Relaxed surfaces of MgCuGa (Amm2)

Miller indices refer to the conventional cell with roughly a = 8.2 Å, b = 5.2 Å, c = 8.8 Å. A slab's termination, or an adsorbate's site, needn't be the most stable one. Unless it was free, the lattice is the bulk crystal's, which may come from another functional.

A (001) slab (8 Cu, 8 Ga and 8 Mg atoms), relaxed in RPBE with the first 10 atoms held:
24
Lattice="5.2869 0 0 0 8.4357 0 0 0 21.8267" pbc="T T F"
Ga 1.33 4.218 9.438
Ga 3.956 4.218 9.438
Ga 0 0 10.111
Mg 2.643 1.509 10.176
Mg 2.643 6.926 10.176
Mg 0 2.498 11.7
Ga 2.643 4.218 11.651
Mg 0 5.938 11.7
Cu 1.309 0 12.349
Cu 3.978 0 12.349
Ga 0 4.218 6.868
Mg 2.643 2.448 7.277
Mg 2.643 5.987 7.277
Cu 1.415 0 8.045
Cu 3.872 0 8.045
Cu 0 2.127 8.646
Cu 0 6.308 8.646
Cu 2.643 2.139 13.15
Cu 2.643 6.297 13.15
Ga 1.31 4.218 14.141
Ga 3.977 4.218 14.141
Mg 0 1.516 14.498
Mg 0 6.92 14.498
Ga 2.643 0 14.667

A (001) slab (8 Cu, 8 Ga and 8 Mg atoms), relaxed in RPBE with the first 12 atoms held:
24
Lattice="5.2869 0 0 0 8.4357 0 0 0 21.8267" pbc="T T F"
Ga 0 4.218 5.618
Mg 2.643 2.448 6.027
Mg 2.643 5.987 6.027
Cu 1.415 0 6.795
Cu 3.872 0 6.795
Cu 0 2.127 7.396
Cu 0 6.308 7.396
Ga 1.33 4.218 8.188
Ga 3.956 4.218 8.188
Ga 0 0 8.861
Mg 2.643 1.509 8.926
Mg 2.643 6.926 8.926
Mg 0 2.551 10.409
Mg 0 5.884 10.409
Ga 2.643 4.218 10.483
Cu 1.322 0 11.057
Cu 3.964 0 11.057
Cu 2.643 2.131 11.917
Cu 2.643 6.305 11.917
Ga 1.31 4.218 12.942
Ga 3.977 4.218 12.942
Mg 0 1.513 13.212
Mg 0 6.923 13.212
Ga 2.643 0 13.4

A (001) slab (8 Cu, 8 Ga and 8 Mg atoms), relaxed in RPBE with the first 12 atoms held:
24
Lattice="5.2869 0 0 0 8.4357 0 0 0 21.8267" pbc="T T F"
Ga 2.643 0 5.91
Mg 0 1.516 6.078
Mg 0 6.92 6.078
Ga 1.31 4.218 6.436
Ga 3.977 4.218 6.436
Cu 2.643 2.139 7.427
Cu 2.643 6.297 7.427
Cu 1.309 0 8.228
Cu 3.978 0 8.228
Mg 0 2.498 8.877
Ga 2.643 4.218 8.926
Mg 0 5.938 8.877
Mg 2.643 1.536 10.338
Mg 2.643 6.899 10.338
Ga 0 0 10.407
Ga 1.317 4.218 11.249
Ga 3.97 4.218 11.249
Cu 0 2.109 11.927
Cu 0 6.326 11.927
Cu 1.415 0 12.482
Cu 3.872 0 12.482
Mg 2.643 2.406 13.303
Mg 2.643 6.03 13.303
Ga 0 4.218 13.803

A (001) slab with S added as an adsorbate (8 Cu, 8 Ga, 8 Mg and 1 S atoms), relaxed in RPBE with the first 12 atoms held:
25
Lattice="5.2869 0 0 0 8.4357 0 0 0 21.8267" pbc="T T F"
Ga 0 4.218 5.618
Mg 2.643 2.448 6.027
Mg 2.643 5.987 6.027
Cu 1.415 0 6.795
Cu 3.872 0 6.795
Cu 0 2.127 7.396
Cu 0 6.308 7.396
Ga 1.33 4.218 8.188
Ga 3.956 4.218 8.188
Ga 0 0 8.861
Mg 2.643 1.509 8.926
Mg 2.643 6.926 8.926
Mg 0.003 2.568 10.438
Mg 0.004 5.868 10.439
Ga 2.737 4.219 10.492
Cu 1.263 0 11.022
Cu 3.938 0 11.101
Cu 2.596 2.153 11.927
Cu 2.595 6.283 11.928
Ga 1.12 4.218 12.776
Ga 2.53 0 13.245
Ga 3.776 4.218 13.169
Mg 5.177 1.589 13.332
Mg 5.179 6.848 13.333
S 0.905 0.001 14.938

A (001) slab with S added as an adsorbate (8 Cu, 8 Ga, 8 Mg and 1 S atoms), relaxed in RPBE with the first 12 atoms held:
25
Lattice="5.2869 0 0 0 8.4357 0 0 0 21.8267" pbc="T T F"
Ga 2.643 0 5.91
Mg 0 1.516 6.078
Mg 0 6.92 6.078
Ga 1.31 4.218 6.436
Ga 3.977 4.218 6.436
Cu 2.643 2.139 7.427
Cu 2.643 6.297 7.427
Cu 1.309 0 8.228
Cu 3.978 0 8.228
Mg 0 2.498 8.877
Ga 2.643 4.218 8.926
Mg 0 5.938 8.877
Ga 5.269 -0.001 10.421
Mg 2.633 1.56 10.409
Mg 2.633 6.875 10.408
Ga 1.307 4.218 11.195
Ga 3.949 4.218 11.176
Cu 5.261 2.127 11.978
Cu 5.261 6.305 11.978
Cu 1.365 8.434 12.517
Cu 3.848 8.434 12.52
Mg 2.517 2.401 13.417
Mg 2.516 6.034 13.418
Ga 5.157 4.215 13.734
S 3.122 4.218 14.999

A (001) slab with S added as an adsorbate (8 Cu, 8 Ga, 8 Mg and 1 S atoms), relaxed in RPBE with the first 12 atoms held:
25
Lattice="5.2869 0 0 0 8.4357 0 0 0 21.8267" pbc="T T F"
Ga 2.643 0 5.91
Mg 0 1.516 6.078
Mg 0 6.92 6.078
Ga 1.31 4.218 6.436
Ga 3.977 4.218 6.436
Cu 2.643 2.139 7.427
Cu 2.643 6.297 7.427
Cu 1.309 0 8.228
Cu 3.978 0 8.228
Mg 0 2.498 8.877
Ga 2.643 4.218 8.926
Mg 0 5.938 8.877
Mg 2.643 1.581 10.346
Mg 2.643 6.855 10.346
Ga 0 0 10.41
Ga 1.329 4.218 11.268
Ga 3.958 4.218 11.268
Cu 0 2.149 11.84
Cu 0 6.287 11.84
Cu 1.313 0 12.5
Cu 3.974 0 12.5
Mg 2.643 2.468 13.46
Mg 2.643 5.968 13.46
Ga 0 4.218 13.783
S 2.643 0 14.335

A (001) slab (8 Cu, 8 Ga and 8 Mg atoms), relaxed in RPBE with the first 12 atoms held:
24
Lattice="5.2869 0 0 0 8.4357 0 0 0 21.8267" pbc="T T F"
Ga 0 4.218 5.618
Mg 2.643 2.448 6.027
Mg 2.643 5.987 6.027
Cu 1.415 0 6.795
Cu 3.872 0 6.795
Cu 0 2.127 7.396
Cu 0 6.308 7.396
Ga 1.33 4.218 8.188
Ga 3.956 4.218 8.188
Ga 0 0 8.861
Mg 2.643 1.509 8.926
Mg 2.643 6.926 8.926
Mg 5.286 2.581 10.411
Mg 5.286 5.855 10.411
Ga 2.663 4.218 10.488
Cu 1.313 0 11.061
Cu 3.955 0 11.064
Cu 2.632 2.128 11.912
Cu 2.632 6.308 11.911
Ga 1.256 4.218 12.907
Ga 3.931 4.218 13.033
Mg 5.267 1.515 13.236
Mg 5.267 6.921 13.236
Ga 2.626 0 13.416

A (011) slab (8 Cu, 8 Ga and 8 Mg atoms), relaxed in RPBE with the first 10 atoms held:
24
Lattice="5.211 0 0 0 8.4357 0 0 0 21.9748" pbc="T T F"
Cu 1.331 0 9.46
Ga 3.924 0 9.453
Mg 2.555 2.498 10.259
Ga 5.178 4.218 10.258
Mg 2.555 5.938 10.259
Cu 2.659 0 11.716
Mg 5.209 1.509 11.764
Mg 5.209 6.926 11.764
Ga 1.299 4.218 12.521
Ga 3.938 4.218 12.512
Cu 0.042 0 7.312
Mg 2.495 1.539 7.313
Mg 2.495 6.897 7.313
Ga 1.224 4.218 7.716
Ga 3.801 4.218 7.805
Cu 5.154 2.16 8.705
Cu 5.154 6.276 8.705
Cu 2.641 2.112 13.248
Cu 2.641 6.324 13.248
Cu 4.079 0 13.859
Ga 1.386 0 14.013
Mg 5.188 2.532 14.67
Mg 5.188 5.904 14.67
Ga 2.599 4.218 15.102

A (011) slab (8 Cu, 8 Ga and 8 Mg atoms), relaxed in RPBE with the first 12 atoms held:
24
Lattice="5.211 0 0 0 8.4357 0 0 0 21.9748" pbc="T T F"
Cu 0.042 0 6.062
Mg 2.495 1.539 6.063
Mg 2.495 6.897 6.063
Ga 1.224 4.218 6.466
Ga 3.801 4.218 6.555
Cu 5.154 2.16 7.455
Cu 5.154 6.276 7.455
Cu 1.331 0 8.21
Ga 3.924 0 8.203
Mg 2.555 2.498 9.009
Ga 5.178 4.218 9.008
Mg 2.555 5.938 9.009
Cu 2.634 0 10.418
Mg 0 1.526 10.449
Mg 0 6.909 10.449
Ga 3.902 4.218 11.34
Ga 1.299 4.218 11.352
Cu 2.629 2.096 11.985
Cu 2.629 6.34 11.985
Cu 4.074 0 12.559
Ga 1.376 0 12.729
Mg 5.168 2.497 13.41
Mg 5.168 5.939 13.41
Ga 2.581 4.218 13.923

A (011) slab (8 Cu, 8 Ga and 8 Mg atoms), relaxed in RPBE with the first 12 atoms held:
24
Lattice="5.211 0 0 0 8.4357 0 0 0 21.9748" pbc="T T F"
Ga 2.599 4.218 5.622
Mg 5.188 2.532 6.054
Mg 5.188 5.904 6.054
Ga 1.386 0 6.712
Cu 4.079 0 6.865
Cu 2.641 2.112 7.477
Cu 2.641 6.324 7.477
Ga 1.299 4.218 8.204
Ga 3.938 4.218 8.213
Cu 2.659 0 9.009
Mg 5.209 1.509 8.961
Mg 5.209 6.926 8.961
Mg 2.56 2.542 10.459
Mg 2.56 5.894 10.459
Ga 0.02 4.218 10.558
Cu 1.293 0 11.165
Ga 3.902 0 11.233
Cu 5.112 2.158 12.035
Cu 5.112 6.278 12.035
Ga 3.705 4.218 12.895
Ga 1.119 4.218 13.179
Cu 0.046 0 13.366
Mg 2.453 1.534 13.38
Mg 2.453 6.902 13.38

A (011) slab with S added as an adsorbate (8 Cu, 8 Ga, 8 Mg and 1 S atoms), relaxed in RPBE with the first 12 atoms held:
25
Lattice="5.211 0 0 0 8.4357 0 0 0 21.9748" pbc="T T F"
Ga 2.599 4.218 5.622
Mg 5.188 2.532 6.054
Mg 5.188 5.904 6.054
Ga 1.386 0 6.712
Cu 4.079 0 6.865
Cu 2.641 2.112 7.477
Cu 2.641 6.324 7.477
Ga 1.299 4.218 8.204
Ga 3.938 4.218 8.213
Cu 2.659 0 9.009
Mg 5.209 1.509 8.961
Mg 5.209 6.926 8.961
Mg 2.55 2.55 10.465
Ga 0.005 4.218 10.505
Mg 2.55 5.886 10.465
Cu 1.284 0 11.126
Ga 3.899 0 11.294
Cu 5.139 2.161 11.981
Cu 5.139 6.275 11.981
Ga 3.756 4.218 12.875
Ga 1.165 4.218 13.093
Cu 0.057 0 13.414
Mg 2.504 1.616 13.466
Mg 2.504 6.82 13.466
S 1.619 0 15.042

A (011) slab with S added as an adsorbate (8 Cu, 8 Ga, 8 Mg and 1 S atoms), relaxed in RPBE with the first 12 atoms held:
25
Lattice="5.211 0 0 0 8.4357 0 0 0 21.9748" pbc="T T F"
Ga 2.599 4.218 5.622
Mg 5.188 2.532 6.054
Mg 5.188 5.904 6.054
Ga 1.386 0 6.712
Cu 4.079 0 6.865
Cu 2.641 2.112 7.477
Cu 2.641 6.324 7.477
Ga 1.299 4.218 8.204
Ga 3.938 4.218 8.213
Cu 2.659 0 9.009
Mg 5.209 1.509 8.961
Mg 5.209 6.926 8.961
Mg 2.56 2.535 10.461
Ga 0.059 4.218 10.522
Mg 2.56 5.901 10.461
Ga 3.898 0 11.177
Cu 1.284 0 11.297
Cu 5.164 2.155 12.001
Cu 5.164 6.28 12.001
Ga 3.678 4.218 12.786
Ga 1.067 4.218 13.273
Cu 5.012 0 13.441
Mg 2.415 1.579 13.488
Mg 2.415 6.857 13.488
S 3.416 0 15.045

A (011) slab (8 Cu, 8 Ga and 8 Mg atoms), relaxed in RPBE with the first 12 atoms held:
24
Lattice="5.211 0 0 0 8.4357 0 0 0 21.9748" pbc="T T F"
Ga 2.599 4.218 5.622
Mg 5.188 2.532 6.054
Mg 5.188 5.904 6.054
Ga 1.386 0 6.712
Cu 4.079 0 6.865
Cu 2.641 2.112 7.477
Cu 2.641 6.324 7.477
Ga 1.299 4.218 8.204
Ga 3.938 4.218 8.213
Cu 2.659 0 9.009
Mg 5.209 1.509 8.961
Mg 5.209 6.926 8.961
Mg 2.559 2.56 10.429
Mg 2.559 5.876 10.429
Ga 0.039 4.218 10.547
Cu 1.284 0 11.145
Ga 3.895 0 11.213
Cu 5.12 2.163 12.031
Cu 5.12 6.273 12.031
Ga 3.666 4.218 12.86
Ga 1.092 4.218 13.258
Cu 0.024 0 13.352
Mg 2.445 1.539 13.373
Mg 2.445 6.896 13.373
